Relaxed structures: CaHCl

In CaHCl, one Cl atom in 8 was replaced by S, Se or Te. All runs used one cell of 24 atoms, in which the atoms and the lattice relaxed.

S substituting for Cl in CaHCl (P63/mmc), 1 in 8, spin-polarized, relaxed in PBE (VASP):
{"group": "P-3m1", "cell": {"a": 7.759, "c": 7.97}, "sites": [["Ca", "2d", "1/3", "2/3", 0.2574], ["Ca", "6i", 0.1637, 0.3273, 0.7604], ["Cl", "1b", 0, 0, 0.5], ["Cl", "3e", 0, 0.5, 0], ["Cl", "3f", 0, 0.5, 0.5], ["H", "2d", "1/3", "2/3", 0.7532], ["H", "6i", 0.1683, 0.3366, 0.2499], ["S", "1a", 0, 0, 0]]}

Se substituting for Cl in CaHCl (P63/mmc), 1 in 8, spin-polarized, relaxed in PBE (VASP):
{"group": "P-3m1", "cell": {"a": 7.767, "c": 8.071}, "sites": [["Ca", "2d", "1/3", "2/3", 0.2495], ["Ca", "6i", 0.1665, 0.333, 0.752], ["Cl", "1b", 0, 0, 0.5], ["Cl", "3e", 0, 0.5, 0], ["Cl", "3f", 0, 0.5, 0.5], ["H", "2d", "1/3", "2/3", 0.7508], ["H", "6i", 0.1679, 0.3359, 0.2511], ["Se", "1a", 0, 0, 0]]}

Te substituting for Cl in CaHCl (P63/mmc), 1 in 8, spin-polarized, relaxed in PBE (VASP):
{"group": "P-3m1", "cell": {"a": 7.762, "c": 8.356}, "sites": [["Ca", "2d", "1/3", "2/3", 0.2353], ["Ca", "6i", 0.1686, 0.3373, 0.7372], ["Cl", "1b", 0, 0, 0.5], ["Cl", "3e", 0, 0.5, 0], ["Cl", "3f", 0, 0.5, 0.5], ["H", "2d", "1/3", "2/3", 0.7465], ["H", "6i", 0.1679, 0.3359, 0.255], ["Te", "1a", 0, 0, 0]]}
